Relaxed structures from a DFT study of CH3N(C)CH2CNC adsorbed on Co(0001)

They can include metastable forms and reference structures, such as a clean host or a free molecule. Learned potentials proposed many of the starting structures, and made any amorphous part.

A slab (C5Co64H5N2, net moment 100.2 μB), relaxed in rev-vdW-DF2 with the first 32 atoms held:
76
Lattice="9.913 0 0 -4.9565 8.5849 0 0 0 22.5" pbc="T T F"
Co 0 1.431 6
Co 2.478 1.431 6
Co 4.957 1.431 6
Co 7.435 1.431 6
Co -1.239 3.577 6
Co 1.239 3.577 6
Co 3.717 3.577 6
Co 6.196 3.577 6
Co -2.478 5.723 6
Co 0 5.723 6
Co 2.478 5.723 6
Co 4.957 5.723 6
Co -3.717 7.87 6
Co -1.239 7.87 6
Co 1.239 7.87 6
Co 3.717 7.87 6
Co 1.239 0.715 8.001
Co 3.717 0.715 8.001
Co 6.196 0.715 8.001
Co 8.674 0.715 8.001
Co 0 2.862 8.001
Co 2.478 2.862 8.001
Co 4.957 2.862 8.001
Co 7.435 2.862 8.001
Co -1.239 5.008 8.001
Co 1.239 5.008 8.001
Co 3.717 5.008 8.001
Co 6.196 5.008 8.001
Co -2.478 7.154 8.001
Co 0 7.154 8.001
Co 2.478 7.154 8.001
Co 4.957 7.154 8.001
Co -0.01 1.422 10.022
Co 2.493 1.425 10.034
Co 4.95 1.42 10.042
Co 7.429 1.429 10.036
Co -1.236 3.576 10.027
Co 1.24 3.574 10.032
Co 3.716 3.576 10.038
Co 6.205 3.589 10.015
Co -2.476 5.719 10.038
Co 0.003 5.726 10.034
Co 2.492 5.712 10.045
Co 4.957 5.715 10.023
Co -3.719 7.862 10.029
Co -1.237 7.879 10.034
Co 1.244 7.86 10.035
Co 3.724 7.866 10.04
Co 1.229 0.743 11.994
Co 6.196 0.698 11.975
Co 8.657 0.714 11.977
Co 2.388 2.831 12.022
Co 5.037 2.838 11.972
Co -0.034 2.853 11.955
Co 7.445 2.857 11.97
Co -1.232 5.002 11.967
Co 1.218 5.026 11.966
Co 6.219 4.995 11.97
Co -2.451 7.134 11.993
Co 2.492 7.136 11.974
Co 4.923 7.112 12.048
Co 0 7.171 11.976
Co 3.742 0.711 12.076
Co 3.73 5.031 12.076
C 3.796 3.557 13.179
C -3.807 7.927 13.187
C 2.889 1.462 13.644
N 3.157 2.77 14.035
N -3.332 8.031 14.437
C 2.265 0.701 14.812
H 5.824 6.178 15.017
H 1.525 1.361 15.306
H 3.062 0.487 15.547
C -3.636 7.061 15.483
H -2.712 6.772 16.005
H 5.569 7.489 16.212

A slab (C5Co64H5N2, net moment 100.9 μB), relaxed in rev-vdW-DF2 with the first 32 atoms held:
76
Lattice="9.913 0 0 -4.9565 8.5849 0 0 0 22.5" pbc="T T F"
Co 0 1.431 6
Co 2.478 1.431 6
Co 4.957 1.431 6
Co 7.435 1.431 6
Co -1.239 3.577 6
Co 1.239 3.577 6
Co 3.717 3.577 6
Co 6.196 3.577 6
Co -2.478 5.723 6
Co 0 5.723 6
Co 2.478 5.723 6
Co 4.957 5.723 6
Co -3.717 7.87 6
Co -1.239 7.87 6
Co 1.239 7.87 6
Co 3.717 7.87 6
Co 1.239 0.715 8.001
Co 3.717 0.715 8.001
Co 6.196 0.715 8.001
Co 8.674 0.715 8.001
Co 0 2.862 8.001
Co 2.478 2.862 8.001
Co 4.957 2.862 8.001
Co 7.435 2.862 8.001
Co -1.239 5.008 8.001
Co 1.239 5.008 8.001
Co 3.717 5.008 8.001
Co 6.196 5.008 8.001
Co -2.478 7.154 8.001
Co 0 7.154 8.001
Co 2.478 7.154 8.001
Co 4.957 7.154 8.001
Co 0.002 1.422 10.034
Co 2.48 1.431 10.033
Co 4.955 1.427 10.029
Co 7.437 1.419 10.031
Co -1.239 3.572 10.028
Co 1.241 3.571 10.035
Co 3.719 3.583 10.049
Co 6.2 3.576 10.031
Co -2.475 5.721 10.027
Co 0.008 5.718 10.024
Co 4.962 5.712 10.031
Co -3.703 7.862 10.021
Co -1.235 7.876 10.035
Co 1.249 7.873 10.025
Co 3.704 7.857 10.046
Co 2.477 5.736 10.057
Co 1.245 0.715 11.969
Co 3.702 0.724 11.975
Co 8.69 0.721 11.973
Co 6.185 0.754 12.037
Co 2.471 2.836 11.973
Co 4.967 2.838 11.968
Co -0.01 2.858 11.972
Co 7.434 2.853 11.964
Co -1.24 4.999 11.959
Co 1.212 4.97 11.966
Co 3.659 4.974 12.038
Co 6.258 4.966 12.047
Co -0.027 7.132 11.98
Co -2.453 7.159 11.974
Co 4.999 7.205 11.973
Co 2.509 7.145 12.18
C 5.076 5.723 13.176
C 1.216 7.931 13.24
C 2.992 6.341 13.813
N 4.173 5.773 14.158
N 1.109 7.599 14.541
H 4.507 0.328 14.955
C 2.012 6.533 14.953
H 1.444 5.601 15.153
C 0.07 8.075 15.437
H -0.659 7.274 15.651
H 2.548 6.808 15.879
H 0.516 8.417 16.384

A slab (C5Co64H5N2, net moment 100.8 μB), relaxed in rev-vdW-DF2 with the first 32 atoms held:
76
Lattice="9.913 0 0 -4.9565 8.5849 0 0 0 22.5" pbc="T T F"
Co 0 1.431 6
Co 2.478 1.431 6
Co 4.957 1.431 6
Co 7.435 1.431 6
Co -1.239 3.577 6
Co 1.239 3.577 6
Co 3.717 3.577 6
Co 6.196 3.577 6
Co -2.478 5.723 6
Co 0 5.723 6
Co 2.478 5.723 6
Co 4.957 5.723 6
Co -3.717 7.87 6
Co -1.239 7.87 6
Co 1.239 7.87 6
Co 3.717 7.87 6
Co 1.239 0.715 8.001
Co 3.717 0.715 8.001
Co 6.196 0.715 8.001
Co 8.674 0.715 8.001
Co 0 2.862 8.001
Co 2.478 2.862 8.001
Co 4.957 2.862 8.001
Co 7.435 2.862 8.001
Co -1.239 5.008 8.001
Co 1.239 5.008 8.001
Co 3.717 5.008 8.001
Co 6.196 5.008 8.001
Co -2.478 7.154 8.001
Co 0 7.154 8.001
Co 2.478 7.154 8.001
Co 4.957 7.154 8.001
Co 0.006 1.427 10.026
Co 2.486 1.425 10.034
Co 4.956 1.432 10.035
Co 7.434 1.421 10.036
Co -1.245 3.568 10.024
Co 1.244 3.573 10.032
Co 3.721 3.587 10.046
Co 6.202 3.579 10.04
Co -2.483 5.721 10.032
Co 0.007 5.733 10.036
Co 2.483 5.717 10.042
Co 4.954 5.722 10.024
Co -3.714 7.867 10.04
Co -1.226 7.859 10.036
Co 1.231 7.861 10.044
Co 3.736 7.864 10.016
Co 1.242 0.718 11.969
Co 3.735 0.702 11.974
Co 6.183 0.718 11.976
Co 8.677 0.721 11.968
Co -0.019 2.828 11.955
Co 2.49 2.831 11.968
Co 7.43 2.845 11.979
Co 4.955 2.875 11.972
Co 1.172 4.937 12.018
Co -1.218 4.982 11.999
Co 6.147 4.994 12.048
Co -2.477 7.183 11.998
Co 2.504 7.226 11.976
Co 4.962 7.175 11.972
Co 3.746 5 12.079
Co 0.011 7.174 12.079
C -2.475 5.606 13.195
C 2.495 5.789 13.184
C 0.229 6.058 13.65
N 1.494 5.638 14.04
N -2.149 5.979 14.441
C -0.743 5.906 14.818
H 5.782 6.258 15.02
H -0.543 4.936 15.316
C -3.139 6.218 15.484
H -0.529 6.707 15.55
H -2.926 7.174 15.988
H -3.119 5.405 16.228

A slab (C5Co64H5N2, net moment 100.9 μB), relaxed in rev-vdW-DF2 with the first 32 atoms held:
76
Lattice="9.913 0 0 -4.9565 8.5849 0 0 0 22.5" pbc="T T F"
Co 0 1.431 6
Co 2.478 1.431 6
Co 4.957 1.431 6
Co 7.435 1.431 6
Co -1.239 3.577 6
Co 1.239 3.577 6
Co 3.717 3.577 6
Co 6.196 3.577 6
Co -2.478 5.723 6
Co 0 5.723 6
Co 2.478 5.723 6
Co 4.957 5.723 6
Co -3.717 7.87 6
Co -1.239 7.87 6
Co 1.239 7.87 6
Co 3.717 7.87 6
Co 1.239 0.715 8.001
Co 3.717 0.715 8.001
Co 6.196 0.715 8.001
Co 8.674 0.715 8.001
Co 0 2.862 8.001
Co 2.478 2.862 8.001
Co 4.957 2.862 8.001
Co 7.435 2.862 8.001
Co -1.239 5.008 8.001
Co 1.239 5.008 8.001
Co 3.717 5.008 8.001
Co 6.196 5.008 8.001
Co -2.478 7.154 8.001
Co 0 7.154 8.001
Co 2.478 7.154 8.001
Co 4.957 7.154 8.001
Co 0.002 1.43 10.023
Co 2.484 1.433 10.022
Co 4.964 1.416 10.038
Co -1.236 3.571 10.03
Co 1.245 3.577 10.031
Co 3.719 3.585 10.011
Co 6.196 3.589 10.043
Co -2.487 5.71 10.045
Co 0.006 5.72 10.03
Co 2.487 5.724 10.036
Co 4.972 5.724 10.046
Co -3.718 7.866 10.032
Co -1.235 7.86 10.025
Co 1.246 7.866 10.014
Co 3.715 7.868 10.01
Co 7.434 1.433 10.062
Co 1.243 0.734 11.962
Co 3.698 0.703 11.969
Co 8.696 0.704 11.97
Co 4.918 2.819 11.983
Co 0.033 2.857 11.961
Co 2.485 2.862 11.965
Co 7.502 2.898 12.036
Co -1.195 5.022 11.959
Co 1.255 5.01 11.971
Co 3.722 4.991 11.969
Co -2.462 7.165 11.992
Co 0.013 7.16 11.964
Co 2.493 7.159 11.961
Co 4.954 7.194 12.033
Co 6.187 0.663 12.07
Co 6.207 4.991 12.214
C 6.182 2.032 13.23
C 6.083 6.482 13.291
C 6.658 4.175 13.841
N 6.581 2.863 14.18
N -3.456 6.426 14.577
C 6.944 5.117 14.994
H -3.883 8.419 14.984
H -1.886 5.161 15.226
C -3.459 7.548 15.499
H -2.432 7.783 15.822
H 6.416 4.777 15.904
H -4.07 7.313 16.385

A slab (C5Co64H5N2, net moment 100.5 μB), relaxed in rev-vdW-DF2 with the first 32 atoms held:
76
Lattice="9.913 0 0 -4.9565 8.5849 0 0 0 22.5" pbc="T T F"
Co 0 1.431 6
Co 2.478 1.431 6
Co 4.957 1.431 6
Co 7.435 1.431 6
Co -1.239 3.577 6
Co 1.239 3.577 6
Co 3.717 3.577 6
Co 6.196 3.577 6
Co -2.478 5.723 6
Co 0 5.723 6
Co 2.478 5.723 6
Co 4.957 5.723 6
Co -3.717 7.87 6
Co -1.239 7.87 6
Co 1.239 7.87 6
Co 3.717 7.87 6
Co 1.239 0.715 8.001
Co 3.717 0.715 8.001
Co 6.196 0.715 8.001
Co 8.674 0.715 8.001
Co 0 2.862 8.001
Co 2.478 2.862 8.001
Co 4.957 2.862 8.001
Co 7.435 2.862 8.001
Co -1.239 5.008 8.001
Co 1.239 5.008 8.001
Co 3.717 5.008 8.001
Co 6.196 5.008 8.001
Co -2.478 7.154 8.001
Co 0 7.154 8.001
Co 2.478 7.154 8.001
Co 4.957 7.154 8.001
Co -0.005 1.432 10.031
Co 2.485 1.44 10.02
Co 4.961 1.427 10.032
Co -1.233 3.573 10.03
Co 1.245 3.572 10.021
Co 3.729 3.572 10.032
Co 6.198 3.574 10.03
Co -2.483 5.723 10.032
Co 0.001 5.718 10.027
Co 2.482 5.726 10.024
Co 4.969 5.724 10.023
Co -3.727 7.859 10.044
Co -1.241 7.87 10.033
Co 1.238 7.868 10.034
Co 7.445 1.421 10.051
Co 3.73 7.858 10.058
Co 1.307 0.721 11.973
Co 3.721 0.717 11.971
Co 6.169 0.718 11.974
Co 4.96 2.841 11.973
Co 0.002 2.933 12.039
Co 2.5 2.876 11.969
Co 7.42 2.878 11.966
Co -1.245 5.006 11.966
Co 1.233 5.005 11.96
Co 3.689 4.99 11.976
Co 6.224 4.977 12.043
Co -0.007 7.144 11.97
Co 2.429 7.147 11.963
Co -2.46 7.164 11.97
Co 8.609 0.672 12.054
Co 4.97 7.186 12.166
C 0.067 1.539 13.172
C 4.999 5.683 13.238
C 4.453 8.014 13.779
N -0.387 0.736 14.136
N 4.609 5.76 14.525
C 4.096 7.069 14.911
H 4.984 3.762 14.966
H 2.998 7.021 15.069
C 4.499 4.63 15.431
H 3.44 4.388 15.625
H 4.561 7.409 15.854
H 4.996 4.861 16.385
